Relaxed structures from a DFT study of an O vacancy in amorphous InGaZnO4 (cooled at 3 K/ps)

They can include metastable forms and reference structures, such as a clean host or a free molecule. Learned potentials proposed many of the starting structures, and made any amorphous part.

A periodic cell (Ga24In24O95Zn24, charge +2), relaxed in HSE06:
167
Lattice="12.7998 0 0 0 12.7998 0 0 0 12.7998" pbc="T T T"
In 1.568 2.529 0.189
O 1.63 11.833 0.159
O 4.089 6.525 0.265
O 6.411 8.8 0.329
O 9.677 10.204 0.442
In 3.518 12.725 0.414
O 7.696 12.048 0.483
O 11.461 12.24 0.549
In 9.763 6.423 0.714
O 4.573 3.538 0.911
O 1.876 4.682 0.869
O 11.314 7.658 0.863
Ga 3.346 8.086 1.006
O 12.52 1.906 1.089
O 8.929 4.522 1.146
O 11.787 4.768 1.119
O 1.532 7.931 1.102
O 5.278 0.827 1.231
O 4.777 11.038 1.172
Ga 3.697 5.088 1.306
Ga 0.264 11.52 1.304
O 12.554 9.781 1.403
Zn 9.514 12.189 1.464
O 2.48 1.432 1.705
In 10.684 3.068 1.741
O 6.484 6.173 1.716
Ga 6.299 12.092 1.747
O 9.592 1.276 2.012
Ga 5.089 2.331 2.236
Ga 0.484 5.028 2.158
In 10.492 9.181 2.176
Ga 7.488 4.788 2.301
Zn 6.936 8.335 2.269
O 8.913 7.753 2.425
O 4.173 8.288 2.627
O 6.781 3.084 2.74
Ga 0.592 8.497 2.653
O 6.693 10.354 2.813
In 0.906 1.359 3.06
O 3.576 5.304 3.102
O 9.95 11.111 3.067
O 0.282 12.078 3.06
O 0.328 6.52 3.189
O 6.99 0.104 3.309
O 0.894 3.59 3.336
In 4.609 10.172 3.345
In 8.395 1.645 3.622
O 10.401 3.543 3.741
O 3.39 11.746 3.724
O 11.775 8.674 3.754
O 4.296 2.443 3.887
O 1.67 9.419 3.864
Zn 2.788 3.776 4.012
O 7.947 5.147 4.045
In 4.681 6.704 4.107
In 8.06 11.284 4.122
O 6.473 7.718 4.16
O 12.06 1.396 4.348
Zn 8.49 7.042 4.301
In 11.176 12.372 4.27
Zn 3.88 0.647 4.525
Ga 11.927 7.031 4.559
Zn 12.111 3.26 4.664
Zn 6.473 3.659 4.71
In 1.552 11.387 4.715
O 9.22 0.093 5.029
O 1.921 0.848 5.005
O 10.329 6.453 5.212
In 9.445 4.425 5.326
O 8.021 2.658 5.385
Zn 1.981 8.435 5.45
O 5.068 9.862 5.443
O 5.404 5.05 5.463
O 8.349 9.802 5.463
O 3.38 7.172 5.783
O 2.201 4.156 5.924
O 0.473 7.186 5.86
O 12.346 11.477 5.854
In 6.646 8.66 6.048
O 12.229 4.437 6.14
O 4.587 12.609 6.186
Ga 0.949 5.478 6.363
O 8.039 6.948 6.36
O 2.395 10.322 6.542
Zn 4.114 4.255 6.642
Zn 8.404 0.886 6.691
In 1.91 2.094 6.696
Ga 4.203 10.882 6.674
O 3.946 2.386 6.902
Zn 6.537 5.83 6.862
Zn 11.951 9.956 6.964
Zn 9.798 7.217 7.198
Ga 8.855 10.167 7.192
Ga 5.013 1.028 7.437
O 9.559 4.243 7.406
Zn 12.03 12.762 7.425
O 10.304 9.137 7.546
Ga 3.822 7.213 7.559
O 5.621 7.516 7.563
O 6.75 1.465 7.701
O 8.371 11.829 7.738
O 0.364 1.386 7.788
O 10.016 1.134 7.982
Zn 11.634 4.865 7.965
O 7.331 9.481 7.997
O 3.867 5.437 8.178
O 0.819 5.677 8.234
O 4.844 10.927 8.442
O 6.411 4.721 8.468
O 0.061 9.149 8.532
Zn 1.885 9.867 8.481
Ga 9.992 2.827 8.568
O 10.951 6.508 8.658
O 11.35 11.459 8.681
Zn 8.264 5.003 8.773
O 2.974 8.218 8.829
O 2.23 2.852 9.083
Zn 2.227 4.801 9.122
Zn 6.752 11.14 9.064
O 4.365 0.731 9.209
Zn 12.797 7.261 9.197
O 11.51 3.457 9.338
O 8.425 6.852 9.313
In 6.723 8.055 9.339
In 9.561 12.354 9.386
In 6.838 2.065 9.648
In 0.321 2.252 9.716
O 8.603 3.236 9.746
Ga 5.068 5.093 9.719
Ga 11.398 9.777 9.655
O 2.132 11.395 9.652
Ga 3.901 11.785 9.791
Ga 3.548 2.114 10.131
O 7.479 12.792 10.129
O 5.076 3.191 10.292
Ga 9.965 6.864 10.345
O 5.412 6.867 10.47
O 9.667 10.401 10.494
O 3.252 5.329 10.695
O 11.29 8.127 10.65
O 6.564 9.789 10.703
In 3.291 7.488 10.772
O 12.698 0.783 11.075
O 1.12 7.175 11.093
Zn 0.951 11.854 11.106
O 12.318 10.415 11.3
O 0.664 3.692 11.41
O 9.854 0.109 11.504
O 10.181 5.388 11.492
O 4.541 11.686 11.487
O 2.927 1.521 11.724
O 6.838 4.804 11.737
In 8.691 3.802 11.846
Zn 1.59 5.406 11.831
Ga 7.959 0.365 11.889
O 7.298 2.087 11.859
Zn 11.695 4.253 11.906
O 8.535 7.388 12.008
In 8.195 9.44 12.022
Ga 10.697 11.118 11.983
Zn 5.716 3.293 12.236
O 3.67 8.982 12.178
O 10.472 2.704 12.349
Ga 5.174 10.092 12.292
Ga 11.467 1.107 12.424
In 12.733 8.439 12.386
In 6.348 6.691 12.495

A periodic cell (Ga24In24O95Zn24, charge +2), relaxed in r2SCAN:
167
Lattice="12.7998 0 0 0 12.7998 0 0 0 12.7998" pbc="T T T"
In 1.609 2.463 0.007
O 6.954 11.364 0.13
O 6.526 8.697 0.402
O 1.687 11.78 0.37
O 4.357 6.409 0.52
O 9.604 10.418 0.587
O 10.971 7.757 0.739
O 11.595 12.238 0.677
O 1.887 4.664 0.864
In 10.013 5.977 0.923
Ga 3.513 8.021 1.002
O 12.626 1.938 1.12
O 4.886 3.686 1.102
O 1.683 7.983 1.096
O 9.143 4.02 1.157
O 11.749 4.778 1.282
O 4.586 10.806 1.3
In 3.339 12.543 1.344
Ga 3.658 4.968 1.447
O 7.809 6.27 1.416
O 12.599 9.726 1.44
O 5.302 0.575 1.493
Ga 0.275 11.496 1.507
Zn 9.599 12.19 1.649
O 2.519 1.63 1.714
In 10.837 2.922 1.86
Ga 6.274 11.767 1.885
Ga 5.389 2.286 2.171
Ga 7.726 4.551 2.204
Ga 0.533 5.062 2.179
In 10.536 9.203 2.272
O 7.167 2.777 2.404
Zn 6.738 8.604 2.406
O 10.132 1.059 2.492
O 7.817 12.508 2.625
O 4.318 8.213 2.653
Ga 0.77 8.539 2.678
In 0.922 1.534 3.103
O 0.471 6.635 3.088
O 8.626 8.778 3.097
O 3.423 5.216 3.248
O 10.262 11.085 3.21
O 0.393 12.19 3.2
O 6.281 10.426 3.273
O 0.663 3.726 3.448
In 4.056 10.157 3.428
O 3.196 12.072 3.497
In 8.455 1.573 3.731
O 4.715 2.623 3.836
O 11.972 8.746 3.771
O 1.941 9.497 3.812
O 7.691 5.07 3.949
O 10.084 3.214 3.994
In 8.318 10.905 4.018
O 10.29 6.253 4.076
In 4.534 6.663 4.203
Zn 8.41 7.123 4.195
Zn 2.611 3.732 4.255
O 6.381 7.674 4.301
In 11.178 12.601 4.309
Zn 3.962 0.859 4.399
Ga 11.904 7.017 4.377
Zn 6.188 3.83 4.51
O 12.32 1.451 4.677
O 2.297 1.845 4.756
Zn 11.95 3.258 4.859
In 1.439 11.419 5.005
O 9.121 12.773 5.104
O 7.254 2.413 5.272
In 9.401 4.661 5.3
Zn 1.79 8.377 5.487
O 5.369 0.066 5.595
O 5.383 5.232 5.617
O 4.381 10.149 5.575
O 0.313 7.102 5.809
O 3.376 7.352 5.818
In 6.122 9.116 5.773
O 7.94 9.965 5.803
O 12.229 11.629 5.89
O 2.14 4.314 6.17
O 11.893 4.625 6.195
O 8.487 6.386 6.18
Ga 5.95 1.643 6.356
Ga 0.745 5.456 6.462
O 2.671 12.453 6.481
O 1.405 9.918 6.563
Ga 4.349 11.7 6.611
Zn 4.054 4.333 6.694
Zn 6.66 6.151 6.749
O 10.54 8.927 6.734
Zn 8.55 0.264 6.88
In 2.244 1.738 6.855
O 4.359 2.457 6.88
Zn 12.23 9.795 6.859
O 9.477 3.811 7.316
Ga 9.06 9.87 7.277
Zn 9.695 7.299 7.39
Ga 3.953 7.434 7.542
O 5.762 7.918 7.468
Zn 11.987 12.654 7.544
O 7.125 1.264 7.705
O 0.454 1.236 7.868
O 8.347 11.386 8.029
O 10.12 0.806 8.094
Zn 11.389 4.787 8.101
O 4.019 5.647 8.177
O 4.93 11.199 8.318
O 0.561 5.637 8.385
O 8.497 8.525 8.402
Zn 1.876 9.945 8.478
Ga 9.888 2.518 8.593
O 11.24 11.148 8.629
Zn 8.428 4.773 8.683
O 6.814 5.715 8.704
O 0.123 9.035 8.748
O 3.029 8.324 8.835
O 2.293 2.943 8.869
O 10.024 6.04 8.875
Zn 2.269 4.932 8.995
Zn 6.711 11.117 9.137
O 11.388 3.288 9.413
Zn 0.249 7.257 9.432
O 4.561 0.902 9.46
In 6.884 7.924 9.46
In 6.668 1.789 9.603
In 9.557 12.133 9.606
In 0.411 2.242 9.66
Ga 5.198 5.291 9.673
O 8.498 3.02 9.793
Ga 11.542 9.709 9.809
O 2.291 11.355 9.787
Ga 4.008 11.97 9.778
O 5.249 3.458 9.851
Ga 3.681 2.414 9.95
O 7.447 12.61 10.24
O 3.224 5.412 10.631
Ga 9.908 6.827 10.58
O 5.418 6.924 10.615
O 11.413 7.884 10.592
O 6.537 9.745 10.599
O 9.799 10.221 10.706
In 3.336 7.565 10.755
O 1.21 7.191 11.217
O 8.285 7.506 11.2
O 0.477 0.952 11.345
O 0.596 3.754 11.303
Zn 1.154 11.771 11.289
O 10.513 12.771 11.303
O 12.452 10.324 11.425
Zn 11.505 4.024 11.483
O 4.824 11.802 11.461
O 10.056 5.298 11.644
O 3.41 2.458 11.741
O 6.701 1.81 11.828
Zn 1.641 5.341 11.805
Ga 6.452 12.762 11.833
In 8.54 3.41 11.94
O 6.818 4.625 11.879
In 8.197 9.549 12.025
Zn 5.322 3.276 12.07
Ga 10.83 11.104 12.124
O 3.822 8.961 12.205
O 10.512 2.526 12.321
Ga 11.659 1.028 12.406
Ga 5.301 10.121 12.365
In 6.504 6.595 12.547
In 12.767 8.379 12.5

A periodic cell (Ga24In24O95Zn24, charge +2), relaxed in HSE06:
167
Lattice="12.7998 0 0 0 12.7998 0 0 0 12.7998" pbc="T T T"
In 1.595 2.458 0.01
O 6.951 11.37 0.13
O 6.54 8.691 0.393
O 1.683 11.791 0.381
O 4.368 6.407 0.544
O 9.599 10.402 0.574
O 11.586 12.238 0.677
O 10.983 7.745 0.752
O 1.883 4.67 0.871
In 10.025 5.966 0.891
Ga 3.516 8.019 1.009
O 12.609 1.943 1.106
O 4.855 3.663 1.1
O 9.146 4.008 1.139
O 1.688 8.012 1.099
O 11.729 4.771 1.319
O 4.579 10.814 1.293
O 7.842 6.259 1.392
O 12.594 9.731 1.442
In 3.326 12.538 1.372
O 5.277 0.576 1.537
Ga 3.656 4.966 1.454
Ga 0.267 11.5 1.506
Zn 9.592 12.192 1.649
O 2.482 1.612 1.712
In 10.826 2.914 1.851
Ga 6.267 11.781 1.878
Ga 5.383 2.292 2.184
Ga 7.752 4.554 2.2
Ga 0.526 5.058 2.18
In 10.531 9.203 2.267
O 7.154 2.798 2.421
Zn 6.749 8.623 2.406
O 10.104 1.075 2.477
O 7.81 12.509 2.628
O 4.302 8.222 2.664
Ga 0.768 8.549 2.678
In 0.909 1.532 3.105
O 0.469 6.638 3.073
O 8.632 8.78 3.103
O 10.249 11.084 3.208
O 0.395 12.186 3.2
O 3.439 5.22 3.251
O 6.281 10.434 3.251
O 0.666 3.723 3.442
In 4.062 10.158 3.43
O 3.196 12.058 3.501
In 8.454 1.575 3.73
O 4.705 2.623 3.842
O 11.963 8.738 3.753
O 1.934 9.502 3.818
O 7.703 5.075 3.938
O 10.067 3.226 3.992
In 8.308 10.913 4.008
O 10.299 6.256 4.124
In 4.524 6.67 4.21
Zn 8.412 7.115 4.191
Zn 2.593 3.737 4.259
O 6.368 7.675 4.298
In 11.171 12.588 4.309
Zn 3.946 0.861 4.401
Ga 11.914 7.017 4.367
Zn 6.196 3.83 4.502
O 12.282 1.453 4.629
O 2.275 1.843 4.765
Zn 11.938 3.263 4.842
In 1.433 11.408 5.004
O 9.123 12.779 5.097
O 7.247 2.403 5.265
In 9.399 4.665 5.3
Zn 1.786 8.381 5.495
O 5.36 0.076 5.596
O 5.384 5.233 5.607
O 4.409 10.153 5.562
O 0.32 7.09 5.793
O 3.387 7.37 5.824
In 6.121 9.095 5.776
O 7.91 9.992 5.791
O 12.233 11.647 5.887
O 2.149 4.336 6.168
O 11.91 4.606 6.205
O 8.479 6.373 6.183
Ga 5.947 1.642 6.354
Ga 0.743 5.455 6.466
O 2.678 12.445 6.462
O 1.396 9.926 6.568
Ga 4.355 11.696 6.598
Zn 4.058 4.331 6.687
Zn 6.652 6.15 6.754
O 10.527 8.951 6.764
Zn 8.557 0.273 6.883
In 2.261 1.721 6.855
O 4.354 2.452 6.881
Zn 12.22 9.824 6.887
O 9.482 3.812 7.318
Ga 9.027 9.867 7.258
Zn 9.677 7.308 7.387
Ga 3.955 7.428 7.548
O 5.755 7.915 7.469
Zn 12.002 12.672 7.545
O 7.121 1.28 7.705
O 0.484 1.244 7.872
O 8.372 11.39 8.028
O 10.12 0.814 8.101
Zn 11.391 4.783 8.097
O 4.025 5.644 8.177
O 4.94 11.217 8.307
O 0.567 5.648 8.385
O 8.446 8.523 8.366
Zn 1.88 9.938 8.487
Ga 9.886 2.523 8.596
Zn 8.436 4.779 8.684
O 6.812 5.71 8.708
O 11.29 11.177 8.663
O 3.041 8.315 8.848
O 0.126 9.038 8.76
O 2.303 2.938 8.879
O 10.03 6.05 8.872
Zn 2.273 4.926 8.987
Zn 6.724 11.116 9.132
O 11.401 3.275 9.401
O 4.57 0.906 9.484
Zn 0.257 7.263 9.451
In 6.883 7.912 9.469
In 6.67 1.788 9.601
In 9.583 12.127 9.599
In 0.426 2.241 9.66
Ga 5.196 5.291 9.67
O 8.498 3.023 9.795
Ga 11.558 9.717 9.823
O 2.305 11.361 9.791
Ga 4.019 11.97 9.77
O 5.252 3.461 9.873
Ga 3.686 2.415 9.963
O 7.467 12.615 10.222
O 3.219 5.428 10.625
Ga 9.921 6.83 10.576
O 5.427 6.912 10.624
O 11.417 7.889 10.597
O 6.564 9.736 10.588
O 9.808 10.218 10.697
In 3.341 7.562 10.761
O 1.215 7.199 11.236
O 8.297 7.506 11.188
O 0.461 0.953 11.335
O 0.594 3.747 11.304
Zn 1.163 11.771 11.295
O 10.497 12.759 11.313
Zn 11.492 3.993 11.447
O 12.451 10.318 11.444
O 4.854 11.777 11.435
O 10.072 5.303 11.634
O 3.384 2.457 11.742
O 6.701 1.791 11.815
Zn 1.643 5.335 11.805
Ga 6.469 12.743 11.803
In 8.535 3.401 11.938
O 6.829 4.616 11.914
In 8.202 9.541 12.009
Zn 5.325 3.26 12.079
Ga 10.826 11.099 12.127
O 3.844 8.94 12.208
O 10.496 2.516 12.301
Ga 11.649 1.023 12.399
Ga 5.306 10.119 12.376
In 12.769 8.381 12.514
In 6.509 6.588 12.554

A periodic cell (Ga24In24O95Zn24, charge +2), relaxed in r2SCAN:
167
Lattice="12.7998 0 0 0 12.7998 0 0 0 12.7998" pbc="T T T"
In 1.58 2.457 0.045
O 6.982 11.358 0.076
O 6.542 8.655 0.307
O 4.004 6.415 0.38
O 1.699 11.767 0.365
O 11.086 7.916 0.55
O 9.573 10.454 0.589
O 11.581 12.268 0.718
O 1.797 4.657 0.929
In 10.097 6.229 0.971
Ga 3.438 8.077 1.039
O 12.554 2.024 1.138
O 4.703 3.617 1.064
O 8.967 4.474 1.162
O 1.627 8.017 1.167
O 4.617 10.783 1.308
O 11.672 4.897 1.422
In 3.332 12.499 1.391
O 5.264 0.561 1.47
Ga 3.587 4.98 1.478
O 12.588 9.784 1.5
Ga 0.285 11.535 1.502
Zn 9.523 12.234 1.637
O 2.445 1.563 1.751
In 10.714 3.067 1.811
Ga 6.296 11.752 1.795
O 6.451 6.189 1.852
Ga 5.329 2.271 2.143
Ga 7.448 4.693 2.182
In 10.513 9.23 2.206
O 9.996 1.178 2.315
Ga 0.498 5.092 2.269
O 8.952 7.715 2.326
Zn 6.794 8.317 2.323
O 7.083 2.873 2.384
O 4.395 8.193 2.629
O 7.701 12.677 2.631
Ga 0.709 8.583 2.736
O 6.532 10.293 3.05
In 0.847 1.554 3.117
O 0.322 6.677 3.165
O 10.053 11.06 3.229
O 0.404 12.172 3.225
O 3.42 5.239 3.273
O 0.67 3.734 3.501
In 4.284 10.105 3.479
O 3.301 11.979 3.544
In 8.471 1.715 3.668
O 4.697 2.583 3.836
O 11.884 8.806 3.813
O 1.988 9.479 3.803
O 10.112 3.31 3.948
O 7.784 5.042 3.964
In 4.697 6.647 4.14
Zn 8.423 6.941 4.093
In 8.117 11.281 4.141
Zn 2.626 3.705 4.261
In 11.198 12.467 4.334
Zn 3.968 0.827 4.441
O 6.571 7.694 4.383
Zn 6.178 3.803 4.473
O 12.19 1.425 4.617
Ga 11.875 7.126 4.561
O 2.264 1.791 4.767
Zn 11.948 3.251 4.885
O 10.204 6.515 4.938
In 1.54 11.388 4.973
O 9.159 0.133 5.109
O 7.329 2.491 5.287
In 9.299 4.514 5.417
Zn 1.894 8.353 5.445
O 5.531 0.053 5.549
O 5.349 5.166 5.563
O 8.237 9.896 5.591
O 4.79 10.091 5.559
O 3.442 7.297 5.753
O 0.387 7.151 5.891
O 12.293 11.575 5.91
In 6.478 8.945 6.069
O 2.154 4.282 6.16
O 11.992 4.58 6.227
Ga 6.018 1.65 6.348
O 2.841 12.418 6.412
Ga 0.795 5.458 6.474
O 1.546 9.91 6.539
O 8.287 5.926 6.589
Ga 4.519 11.641 6.554
Zn 4.032 4.281 6.678
O 4.397 2.411 6.839
Zn 8.651 0.386 6.928
In 2.294 1.679 6.872
Zn 6.429 5.993 6.912
Zn 12.37 9.74 6.873
O 10.654 8.895 6.994
Zn 9.652 7.228 7.081
Ga 9.172 9.912 7.22
O 9.624 3.689 7.363
Ga 3.852 7.363 7.524
O 5.642 7.774 7.562
Zn 12.035 12.621 7.574
O 7.182 1.342 7.717
O 0.512 1.18 7.893
O 8.092 8.535 7.859
O 8.405 11.404 7.953
Zn 11.418 4.788 8.094
O 10.166 0.832 8.184
O 3.996 5.574 8.167
O 4.99 11.161 8.293
O 0.599 5.652 8.394
Zn 8.466 4.877 8.458
Zn 1.971 9.985 8.469
Ga 9.922 2.527 8.748
O 11.258 11.205 8.677
O 10.074 6.106 8.775
O 2.953 8.257 8.831
O 0.223 9.132 8.755
O 2.316 2.895 8.861
O 6.773 5.642 8.869
Zn 2.255 4.878 9.021
Zn 6.776 11.072 9.096
O 4.599 0.879 9.414
Zn 0.329 7.316 9.375
In 6.926 7.845 9.447
O 11.443 3.314 9.49
In 6.701 1.834 9.625
In 9.559 12.15 9.633
In 0.44 2.222 9.681
Ga 5.123 5.267 9.739
Ga 4.058 11.954 9.736
O 8.504 3.084 9.847
Ga 11.593 9.743 9.792
O 2.321 11.4 9.776
O 5.214 3.43 9.924
Ga 3.679 2.343 9.969
O 7.465 12.602 10.185
Ga 10.019 6.853 10.483
O 11.495 7.933 10.482
O 6.6 9.706 10.525
O 3.226 5.378 10.627
O 5.368 6.949 10.635
O 9.824 10.245 10.7
In 3.32 7.566 10.774
O 8.4 7.552 11.033
O 1.242 7.205 11.226
O 0.634 3.769 11.324
Zn 1.167 11.832 11.275
O 10.426 0.033 11.387
O 0.399 0.963 11.383
O 12.464 10.391 11.433
O 4.853 11.737 11.416
Zn 11.55 4.074 11.469
O 3.342 2.32 11.741
O 10.139 5.395 11.651
O 6.617 1.764 11.799
Ga 6.449 12.734 11.766
In 8.581 3.716 11.9
Zn 1.674 5.361 11.862
O 6.735 4.664 11.979
In 8.224 9.505 11.976
Zn 5.285 3.2 12.087
Ga 10.825 11.144 12.141
O 3.798 8.984 12.228
O 10.446 2.671 12.4
Ga 5.318 10.092 12.351
Ga 11.58 1.093 12.474
In 0.076 8.479 12.472
In 6.137 6.566 12.617

A periodic cell (Ga24In24O95Zn24, charge +2), relaxed in HSE06:
167
Lattice="12.7998 0 0 0 12.7998 0 0 0 12.7998" pbc="T T T"
In 1.564 2.454 0.046
O 6.968 11.363 0.087
O 6.544 8.658 0.284
O 4.008 6.407 0.392
O 1.696 11.781 0.383
O 11.111 7.904 0.558
O 9.567 10.444 0.578
O 11.573 12.274 0.727
O 1.792 4.662 0.934
In 10.113 6.233 0.981
Ga 3.433 8.063 1.045
O 12.537 2.031 1.128
O 4.688 3.609 1.065
O 8.97 4.49 1.153
O 1.626 8.034 1.168
O 4.606 10.794 1.314
In 3.314 12.5 1.427
O 5.233 0.562 1.535
O 11.658 4.896 1.459
Ga 3.581 4.974 1.482
O 12.587 9.788 1.5
Ga 0.276 11.537 1.508
Zn 9.516 12.247 1.632
O 2.409 1.553 1.75
In 10.7 3.075 1.796
O 6.483 6.205 1.826
Ga 6.285 11.766 1.802
O 9.894 1.239 2.221
Ga 5.303 2.283 2.167
Ga 7.46 4.705 2.18
In 10.517 9.233 2.187
Ga 0.496 5.085 2.276
O 8.979 7.714 2.321
Zn 6.785 8.313 2.309
O 7.043 2.907 2.433
O 4.381 8.195 2.636
O 7.69 12.671 2.649
Ga 0.703 8.585 2.734
O 6.524 10.296 3.043
In 0.83 1.545 3.117
O 0.323 6.676 3.157
O 10.055 11.065 3.221
O 0.406 12.157 3.235
O 3.433 5.244 3.271
O 0.676 3.724 3.498
In 4.285 10.104 3.474
O 3.293 11.961 3.553
In 8.467 1.716 3.667
O 4.649 2.593 3.848
O 11.87 8.795 3.789
O 1.973 9.472 3.811
O 10.094 3.31 3.95
O 7.8 5.048 3.96
Zn 8.431 6.938 4.076
In 8.122 11.278 4.127
In 4.679 6.65 4.155
Zn 2.628 3.687 4.261
O 6.56 7.683 4.377
In 11.204 12.423 4.364
Zn 3.943 0.824 4.455
O 12.123 1.418 4.534
Zn 6.184 3.794 4.466
Ga 11.877 7.126 4.548
O 2.223 1.769 4.787
Zn 11.939 3.243 4.865
O 10.215 6.512 4.94
In 1.543 11.371 4.976
O 9.165 0.122 5.102
O 7.306 2.459 5.277
In 9.314 4.526 5.411
Zn 1.888 8.349 5.454
O 4.784 10.094 5.545
O 5.506 0.056 5.558
O 5.357 5.165 5.556
O 8.182 9.925 5.598
O 3.455 7.317 5.764
O 0.387 7.133 5.872
O 12.308 11.592 5.927
In 6.45 8.94 6.039
O 2.168 4.301 6.149
O 12.007 4.555 6.228
Ga 6.007 1.639 6.357
O 2.834 12.405 6.41
Ga 0.796 5.45 6.47
O 1.537 9.909 6.543
Ga 4.512 11.635 6.55
O 8.302 5.914 6.587
Zn 4.039 4.279 6.672
O 4.385 2.402 6.84
Zn 8.654 0.389 6.931
In 2.304 1.659 6.881
Zn 6.444 6.001 6.9
Zn 12.362 9.757 6.9
O 10.64 8.923 6.965
Zn 9.66 7.234 7.089
Ga 9.143 9.902 7.204
O 9.628 3.684 7.358
Ga 3.87 7.362 7.531
O 5.655 7.78 7.548
Zn 12.051 12.635 7.598
O 7.174 1.349 7.724
O 8.101 8.512 7.847
O 0.534 1.191 7.907
O 8.435 11.402 7.958
Zn 11.426 4.776 8.087
O 10.16 0.836 8.197
O 4.012 5.576 8.163
O 4.996 11.176 8.284
Zn 8.478 4.887 8.444
O 0.613 5.659 8.386
Zn 1.974 9.975 8.478
Ga 9.922 2.533 8.75
O 11.301 11.226 8.718
O 10.092 6.106 8.775
O 2.979 8.257 8.838
O 0.224 9.131 8.764
O 2.324 2.892 8.875
O 6.779 5.648 8.863
Zn 2.268 4.876 9.009
Zn 6.789 11.077 9.083
O 4.599 0.877 9.441
Zn 0.337 7.316 9.389
In 6.943 7.84 9.441
O 11.457 3.303 9.478
In 6.707 1.834 9.633
In 9.58 12.145 9.635
In 0.456 2.228 9.689
Ga 5.132 5.269 9.729
Ga 4.062 11.948 9.732
Ga 11.611 9.751 9.814
O 2.328 11.401 9.783
O 8.509 3.086 9.854
O 5.219 3.435 9.933
Ga 3.687 2.346 9.984
O 7.488 12.601 10.175
Ga 10.032 6.86 10.479
O 11.504 7.937 10.486
O 6.65 9.696 10.488
O 3.231 5.399 10.616
O 5.38 6.944 10.632
O 9.84 10.249 10.703
In 3.333 7.567 10.772
O 8.418 7.559 11.018
O 1.256 7.218 11.237
O 0.64 3.773 11.325
Zn 1.174 11.837 11.288
O 10.424 0.027 11.396
O 0.388 0.973 11.38
Zn 11.553 4.064 11.449
O 4.876 11.693 11.391
O 12.469 10.386 11.457
O 3.317 2.332 11.744
O 10.154 5.408 11.652
Ga 6.455 12.703 11.736
O 6.579 1.726 11.781
In 8.608 3.765 11.885
Zn 1.69 5.36 11.86
O 6.751 4.661 11.994
In 8.226 9.503 11.952
Zn 5.297 3.189 12.097
Ga 10.826 11.145 12.148
O 3.811 8.962 12.237
O 10.444 2.686 12.377
Ga 5.309 10.09 12.388
Ga 11.569 1.098 12.474
In 0.085 8.478 12.48
In 6.127 6.561 12.61
